Relaxed structures from a DFT study of interstitial O at the P core of the Lomer edge dislocation in GaP (F-43m)

They can include metastable forms and reference structures, such as a clean host or a free molecule. Learned potentials proposed many of the starting structures, and made any amorphous part.

The defect in the dipole's cell (Ga280OP280, charge -3, net moment 1 μB), relaxed in r2SCAN:
561
Lattice="19.1433 -19.3605 -1.9294 19.1434 19.3605 1.9258 0 0 15.4207" pbc="T T T"
Ga 27.63 -0.988 -0.062
Ga 31.071 -0.986 -0.062
Ga 19.183 -17.29 -0.009
P 21.202 -15.913 -0.003
P 17.415 -15.818 0.004
Ga 19.67 -11.761 -0.002
Ga 23.498 -11.807 -0.001
Ga 15.91 -11.679 -0.006
Ga 12.143 -11.525 -0.007
P 25.492 -10.466 0
P 21.602 -10.382 -0.002
P 10.206 -10.264 -0.004
P 14.074 -10.271 -0.005
P 17.821 -10.338 -0.003
Ga 8.294 -6.421 -0.003
Ga 12.12 -6.421 -0.003
Ga 15.874 -6.314 -0.003
Ga 19.601 -6.22 -0.003
Ga 23.463 -6.208 -0.003
Ga 27.39 -6.175 0.002
Ga 31.312 -6.175 0.001
P 10.207 -5.166 -0.003
P 6.46 -5.028 -0.002
P 13.955 -5.029 -0.003
P 17.657 -4.844 -0.004
P 21.472 -4.828 -0.005
P 25.362 -4.788 -0.013
P 29.352 -4.785 0.019
P 33.34 -4.787 -0.013
Ga 8.998 -1.195 -0.002
Ga 11.417 -1.195 -0.002
Ga 5.333 -0.791 -0.001
Ga 15.082 -0.791 -0.002
Ga 1.482 -0.703 0
Ga 18.933 -0.704 -0.002
Ga 22.867 -0.593 -0.003
Ga 35.835 -0.593 -0.005
P 18.783 -18.642 1.917
Ga 21.403 -14.55 1.926
Ga 17.608 -14.486 1.93
P 23.412 -13.204 1.927
P 19.562 -13.121 1.93
P 15.838 -12.996 1.926
Ga 10.207 -8.974 1.923
Ga 14.067 -8.978 1.923
Ga 17.827 -8.999 1.924
Ga 21.607 -8.994 1.926
Ga 25.485 -9.04 1.934
P 8.273 -7.711 1.925
P 12.141 -7.711 1.924
P 15.945 -7.631 1.924
P 19.692 -7.592 1.924
P 23.535 -7.617 1.926
P 27.407 -7.597 1.94
Ga 10.207 -3.886 1.925
Ga 6.574 -3.719 1.925
Ga 13.841 -3.719 1.925
Ga 17.474 -3.482 1.923
Ga 21.309 -3.437 1.916
Ga 25.236 -3.378 1.909
Ga 33.465 -3.377 1.909
P 8.451 -2.433 1.926
P 11.964 -2.434 1.926
P 4.918 -2.131 1.925
P 15.498 -2.131 1.924
P 19.288 -2.063 1.921
P 23.161 -2.02 1.905
P 35.542 -2.019 1.904
Ga 7.866 1.831 1.928
Ga 12.551 1.831 1.927
Ga 3.897 2.017 1.927
Ga 16.518 2.017 1.926
Ga 20.375 2.07 1.919
Ga 24.087 2.149 1.863
Ga 34.609 2.147 1.861
Ga 27.668 2.536 1.925
Ga 31.029 2.537 1.923
P 10.207 2.98 1.929
P 6 3.33 1.928
P 14.415 3.33 1.927
P 18.356 3.447 1.926
P 22.141 3.544 1.93
P 25.734 3.76 1.926
P 32.965 3.76 1.925
P 29.349 4.071 1.916
Ga 8.271 7.414 1.93
Ga 12.143 7.414 1.93
Ga 16.058 7.554 1.928
Ga 19.887 7.601 1.926
Ga 23.646 7.682 1.921
Ga 27.413 7.835 1.919
P 10.207 8.873 1.931
P 14.065 8.895 1.93
P 17.954 8.979 1.927
P 21.735 9.023 1.924
P 25.482 9.09 1.922
Ga 23.684 13.046 1.924
Ga 19.958 13.141 1.925
Ga 16.096 13.153 1.926
P 18.086 14.533 1.923
P 21.901 14.517 1.924
Ga 29.35 -3.351 1.96
P 27.216 -2.041 1.994
P 31.486 -2.039 1.995
Ga 19.163 -17.301 3.846
P 17.374 -15.851 3.849
Ga 12.142 -11.524 3.848
Ga 19.603 -6.217 3.849
P 21.476 -4.824 3.846
P 25.361 -4.782 3.849
P 33.34 -4.781 3.849
Ga 1.459 -0.709 3.849
Ga 18.957 -0.709 3.848
Ga 22.857 -0.665 3.839
Ga 35.845 -0.664 3.837
Ga 26.763 -0.604 3.835
Ga 31.93 -0.601 3.836
P 20.776 0.719 3.845
P 24.64 0.829 3.815
P 34.059 0.825 3.814
P 28.229 1.263 3.848
P 30.468 1.266 3.847
Ga 25.655 5.079 3.844
Ga 33.044 5.079 3.843
Ga 29.349 5.333 3.834
P 27.421 6.556 3.848
P 31.278 6.556 3.847
Ga 25.49 10.382 3.85
Ga 18.25 15.923 3.845
P 20.27 17.298 3.848
P 21.185 -15.92 3.851
Ga 19.668 -11.761 3.855
Ga 23.496 -11.81 3.856
Ga 15.908 -11.675 3.852
P 25.49 -10.473 3.859
P 21.601 -10.383 3.854
P 10.207 -10.262 3.852
P 14.072 -10.269 3.851
P 17.821 -10.337 3.853
Ga 8.294 -6.42 3.852
Ga 12.12 -6.42 3.851
Ga 15.875 -6.314 3.851
Ga 23.462 -6.207 3.853
Ga 27.382 -6.157 3.874
Ga 31.318 -6.156 3.874
P 10.207 -5.166 3.852
P 6.459 -5.028 3.853
P 13.956 -5.028 3.852
P 17.659 -4.843 3.851
P 29.35 -4.738 3.91
Ga 8.997 -1.193 3.853
Ga 11.419 -1.193 3.853
Ga 5.321 -0.791 3.853
Ga 15.095 -0.79 3.852
P 7.427 0.512 3.854
P 12.988 0.512 3.853
P 3.521 0.668 3.853
P 16.894 0.669 3.851
Ga 10.207 4.449 3.856
Ga 6.156 4.714 3.856
Ga 14.258 4.713 3.855
Ga 18.154 4.81 3.854
Ga 21.948 4.874 3.858
P 8.25 5.964 3.857
P 12.164 5.964 3.857
P 16.146 6.157 3.856
P 19.995 6.241 3.857
P 23.718 6.365 3.853
Ga 10.207 10.317 3.863
Ga 14.072 10.321 3.864
Ga 17.95 10.367 3.855
Ga 21.731 10.362 3.852
P 16.022 11.744 3.855
P 23.612 11.73 3.851
P 12.151 11.764 3.87
P 19.865 11.769 3.852
Ga 22.085 15.878 3.851
P 18.785 -18.644 5.777
Ga 21.396 -14.554 5.779
Ga 17.593 -14.502 5.776
P 23.406 -13.208 5.782
P 19.551 -13.13 5.778
P 15.834 -12.999 5.778
Ga 10.207 -8.973 5.779
Ga 14.066 -8.976 5.779
Ga 17.828 -8.996 5.778
Ga 21.608 -8.992 5.779
Ga 25.485 -9.039 5.788
P 8.273 -7.709 5.78
P 12.14 -7.709 5.779
P 15.945 -7.63 5.779
P 19.693 -7.589 5.778
P 23.537 -7.616 5.78
P 27.409 -7.594 5.797
Ga 10.207 -3.886 5.78
Ga 6.575 -3.718 5.78
Ga 13.841 -3.718 5.78
Ga 17.474 -3.482 5.778
Ga 21.301 -3.448 5.776
Ga 25.238 -3.377 5.776
Ga 33.463 -3.377 5.775
Ga 29.349 -3.261 5.815
P 8.451 -2.433 5.78
P 11.964 -2.433 5.781
P 4.916 -2.131 5.781
P 15.499 -2.131 5.779
P 19.29 -2.064 5.776
P 23.155 -2.032 5.776
P 35.548 -2.031 5.773
P 27.155 -1.935 5.772
P 31.546 -1.934 5.773
Ga 7.859 1.83 5.782
Ga 12.556 1.83 5.782
Ga 3.884 2.013 5.781
Ga 16.53 2.014 5.779
Ga 20.394 2.06 5.774
Ga 24.157 2.116 5.755
Ga 34.539 2.115 5.755
Ga 27.694 2.547 5.77
Ga 31.002 2.549 5.77
P 10.207 2.979 5.783
P 5.992 3.328 5.782
P 14.422 3.328 5.782
P 18.372 3.442 5.78
P 22.181 3.512 5.779
P 25.754 3.762 5.775
P 32.943 3.762 5.774
P 29.348 4.098 5.771
Ga 8.271 7.409 5.786
Ga 12.145 7.409 5.786
Ga 16.063 7.549 5.785
Ga 19.889 7.6 5.783
Ga 23.648 7.685 5.779
Ga 27.415 7.836 5.775
P 10.208 8.867 5.789
P 14.069 8.887 5.789
P 17.956 8.978 5.782
P 21.736 9.024 5.78
P 25.484 9.091 5.778
Ga 23.683 13.047 5.778
Ga 19.955 13.144 5.777
Ga 16.095 13.154 5.782
P 18.082 14.537 5.774
P 21.899 14.518 5.779
Ga 19.167 -17.3 7.708
P 17.376 -15.852 7.703
P 21.186 -15.919 7.706
Ga 19.667 -11.763 7.702
Ga 23.495 -11.81 7.709
Ga 15.908 -11.675 7.705
Ga 12.141 -11.525 7.707
P 25.49 -10.47 7.714
P 21.599 -10.386 7.703
P 10.206 -10.263 7.706
P 14.072 -10.27 7.706
P 17.821 -10.337 7.705
Ga 8.294 -6.42 7.708
Ga 12.12 -6.42 7.707
Ga 15.875 -6.313 7.707
Ga 19.602 -6.219 7.706
Ga 23.464 -6.209 7.706
Ga 27.389 -6.152 7.724
Ga 31.313 -6.153 7.724
P 10.207 -5.165 7.708
P 6.459 -5.027 7.708
P 13.956 -5.028 7.707
P 17.66 -4.842 7.706
P 21.477 -4.827 7.706
P 25.365 -4.781 7.707
P 33.337 -4.781 7.706
P 29.353 -4.705 7.744
Ga 8.997 -1.193 7.708
Ga 11.419 -1.193 7.708
Ga 5.321 -0.792 7.709
Ga 15.095 -0.792 7.707
Ga 1.461 -0.713 7.708
Ga 18.955 -0.713 7.706
Ga 22.845 -0.671 7.704
Ga 35.857 -0.67 7.702
Ga 26.775 -0.594 7.698
Ga 31.925 -0.594 7.699
P 7.426 0.511 7.709
P 12.989 0.511 7.709
P 3.519 0.666 7.709
P 16.896 0.666 7.707
P 20.773 0.716 7.706
P 24.65 0.8 7.698
P 34.051 0.8 7.697
P 28.229 1.28 7.706
P 30.47 1.28 7.705
Ga 10.207 4.447 7.711
Ga 6.153 4.712 7.711
Ga 14.261 4.712 7.71
Ga 18.16 4.807 7.708
Ga 21.96 4.859 7.704
Ga 25.658 5.076 7.704
Ga 33.041 5.076 7.703
Ga 29.349 5.339 7.702
P 8.248 5.962 7.713
P 12.165 5.962 7.713
P 16.15 6.154 7.711
P 20.005 6.233 7.707
P 23.721 6.362 7.706
P 27.42 6.558 7.704
P 31.279 6.558 7.703
Ga 10.207 10.315 7.718
Ga 14.073 10.32 7.717
Ga 17.95 10.368 7.708
Ga 21.73 10.365 7.706
Ga 25.491 10.384 7.705
P 16.021 11.745 7.709
P 23.612 11.731 7.706
P 12.149 11.766 7.726
P 19.864 11.772 7.705
Ga 18.258 15.912 7.704
Ga 22.085 15.878 7.706
P 20.269 17.297 7.704
P 18.795 -18.639 9.638
Ga 21.402 -14.552 9.633
Ga 17.606 -14.488 9.625
P 23.41 -13.206 9.635
P 19.561 -13.122 9.627
P 15.838 -12.996 9.63
Ga 10.207 -8.974 9.634
Ga 14.067 -8.978 9.634
Ga 17.826 -8.999 9.633
Ga 21.604 -8.998 9.63
Ga 25.489 -9.033 9.641
P 8.273 -7.711 9.635
P 12.14 -7.711 9.634
P 15.945 -7.631 9.633
P 19.691 -7.592 9.633
P 23.531 -7.622 9.629
Ga 10.207 -3.886 9.636
Ga 6.575 -3.718 9.636
Ga 13.84 -3.718 9.635
Ga 17.471 -3.483 9.635
Ga 21.294 -3.45 9.635
Ga 25.229 -3.377 9.636
Ga 33.471 -3.377 9.636
P 8.451 -2.433 9.635
P 11.963 -2.433 9.636
P 4.918 -2.131 9.637
P 15.497 -2.131 9.636
P 19.286 -2.063 9.636
P 23.146 -2.032 9.635
P 35.555 -2.031 9.633
P 27.14 -1.928 9.627
P 31.559 -1.928 9.627
Ga 7.86 1.829 9.637
Ga 12.556 1.829 9.636
Ga 3.886 2.013 9.637
Ga 16.53 2.013 9.635
Ga 20.391 2.06 9.636
Ga 24.159 2.119 9.637
Ga 34.542 2.12 9.636
Ga 27.7 2.549 9.642
Ga 30.999 2.549 9.64
P 10.207 2.978 9.638
P 5.992 3.327 9.637
P 14.423 3.327 9.636
P 18.372 3.441 9.636
P 22.181 3.509 9.63
P 25.758 3.762 9.633
P 32.942 3.761 9.632
P 29.35 4.102 9.636
Ga 8.27 7.411 9.641
Ga 12.144 7.411 9.641
Ga 16.061 7.551 9.638
Ga 19.889 7.599 9.63
Ga 23.648 7.686 9.632
Ga 27.415 7.836 9.634
P 10.207 8.871 9.646
P 14.066 8.892 9.644
P 17.957 8.976 9.632
P 21.736 9.024 9.632
P 25.484 9.091 9.633
Ga 23.683 13.048 9.633
Ga 19.956 13.141 9.634
Ga 16.095 13.152 9.635
P 18.082 14.534 9.634
P 21.898 14.518 9.634
P 27.412 -7.579 9.653
Ga 29.349 -3.267 9.683
Ga 26.709 -0.575 11.541
Ga 31.987 -0.574 11.541
Ga 19.184 -17.29 11.568
P 21.202 -15.913 11.562
P 17.414 -15.82 11.551
Ga 19.669 -11.761 11.559
Ga 23.497 -11.809 11.562
Ga 15.91 -11.678 11.562
Ga 12.143 -11.525 11.564
P 25.491 -10.472 11.564
P 21.602 -10.383 11.56
P 10.206 -10.264 11.562
P 14.074 -10.27 11.562
P 17.821 -10.338 11.561
Ga 8.295 -6.421 11.562
Ga 12.12 -6.421 11.562
Ga 15.873 -6.315 11.561
Ga 19.598 -6.22 11.562
Ga 23.453 -6.217 11.553
Ga 27.404 -6.114 11.574
Ga 31.296 -6.113 11.574
P 10.207 -5.166 11.563
P 6.46 -5.029 11.562
P 13.954 -5.029 11.562
P 17.655 -4.844 11.562
P 21.468 -4.826 11.565
P 25.34 -4.79 11.557
P 33.36 -4.79 11.556
P 29.35 -4.656 11.643
Ga 8.997 -1.193 11.563
Ga 11.418 -1.193 11.563
Ga 5.325 -0.791 11.564
Ga 15.09 -0.791 11.563
Ga 1.469 -0.709 11.566
Ga 18.947 -0.709 11.564
Ga 22.833 -0.665 11.567
Ga 35.867 -0.664 11.565
P 7.429 0.512 11.565
P 12.986 0.512 11.565
P 3.526 0.669 11.566
P 16.889 0.67 11.564
P 20.763 0.722 11.567
P 24.617 0.831 11.581
P 34.083 0.83 11.579
P 28.226 1.259 11.562
P 30.473 1.26 11.561
Ga 10.207 4.447 11.565
Ga 6.156 4.712 11.565
Ga 14.259 4.712 11.564
Ga 18.155 4.809 11.562
Ga 21.951 4.872 11.552
Ga 25.655 5.079 11.564
Ga 33.044 5.079 11.563
Ga 29.35 5.334 11.575
P 8.25 5.962 11.566
P 12.165 5.962 11.566
P 16.147 6.154 11.564
P 19.996 6.239 11.555
P 23.719 6.365 11.557
P 27.421 6.556 11.562
P 31.279 6.557 11.561
Ga 10.207 10.326 11.572
Ga 14.068 10.328 11.571
Ga 17.952 10.364 11.559
Ga 21.731 10.362 11.561
Ga 25.49 10.383 11.561
P 16.025 11.74 11.558
P 23.612 11.73 11.56
P 12.146 11.781 11.583
P 19.865 11.769 11.561
Ga 18.264 15.911 11.564
Ga 22.088 15.877 11.562
P 20.273 17.297 11.563
P 27.052 -2.025 13.355
P 31.649 -2.024 13.355
P 18.818 -18.636 13.49
Ga 17.615 -14.485 13.488
Ga 21.407 -14.548 13.49
P 23.414 -13.202 13.491
P 19.566 -13.117 13.489
P 15.837 -13 13.488
Ga 10.207 -8.974 13.489
Ga 14.068 -8.978 13.489
Ga 17.827 -8.999 13.489
Ga 21.607 -8.994 13.489
Ga 25.487 -9.035 13.488
P 8.273 -7.711 13.49
P 12.141 -7.711 13.49
P 15.946 -7.631 13.49
P 19.692 -7.592 13.489
P 23.534 -7.617 13.488
P 27.409 -7.591 13.486
Ga 10.207 -3.887 13.49
Ga 6.579 -3.72 13.49
Ga 13.837 -3.72 13.49
Ga 17.46 -3.484 13.49
Ga 21.274 -3.441 13.493
Ga 25.148 -3.382 13.48
Ga 33.553 -3.381 13.479
P 8.453 -2.433 13.49
P 11.962 -2.434 13.491
P 4.925 -2.13 13.492
P 15.49 -2.13 13.491
P 19.268 -2.061 13.492
P 23.107 -2.016 13.504
P 35.594 -2.015 13.501
Ga 7.866 1.831 13.492
Ga 12.55 1.831 13.492
Ga 3.897 2.017 13.493
Ga 16.517 2.017 13.491
Ga 20.373 2.07 13.496
Ga 24.091 2.148 13.548
Ga 34.606 2.148 13.546
Ga 27.671 2.534 13.486
Ga 31.027 2.535 13.485
P 10.207 2.981 13.493
P 6 3.33 13.493
P 14.414 3.33 13.493
P 18.355 3.448 13.491
P 22.141 3.542 13.479
P 25.736 3.759 13.482
P 32.962 3.759 13.481
P 29.349 4.072 13.493
Ga 8.272 7.411 13.493
Ga 12.144 7.41 13.493
Ga 16.061 7.55 13.491
Ga 19.888 7.6 13.486
Ga 23.647 7.682 13.489
Ga 27.414 7.836 13.49
P 10.208 8.87 13.495
P 14.068 8.888 13.493
P 17.955 8.978 13.488
P 21.736 9.023 13.488
P 25.483 9.09 13.488
Ga 23.685 13.046 13.488
Ga 16.105 13.144 13.482
Ga 19.96 13.141 13.49
P 18.089 14.535 13.493
P 21.902 14.517 13.489
Ga 29.35 -3.126 13.657
O 29.351 -1.729 15.095
P 7.434 0.513 15.42
P 12.981 0.513 15.42
P 3.538 0.67 15.42
P 16.876 0.67 15.419
P 20.74 0.724 15.418
P 24.631 0.873 15.416
P 34.069 0.871 15.414
P 28.223 1.284 15.418
P 30.475 1.285 15.417
Ga 10.207 4.45 15.422
Ga 6.158 4.715 15.421
Ga 14.256 4.715 15.42
Ga 18.15 4.813 15.42
Ga 21.939 4.877 15.415
Ga 25.658 5.072 15.415
Ga 33.041 5.072 15.414
Ga 29.349 5.328 15.415
P 8.251 5.965 15.422
P 12.163 5.966 15.422
P 16.143 6.159 15.421
P 19.989 6.246 15.417
P 23.718 6.36 15.415
P 27.421 6.553 15.415
P 31.277 6.553 15.414
Ga 10.208 10.321 15.421
Ga 14.071 10.324 15.417
Ga 17.95 10.366 15.418
Ga 21.73 10.362 15.416
Ga 25.49 10.383 15.416
P 16.023 11.744 15.417
P 23.612 11.73 15.416
P 12.149 11.77 15.415
P 19.866 11.769 15.417
Ga 18.284 15.92 15.422
Ga 22.098 15.877 15.417
P 20.291 17.3 15.42
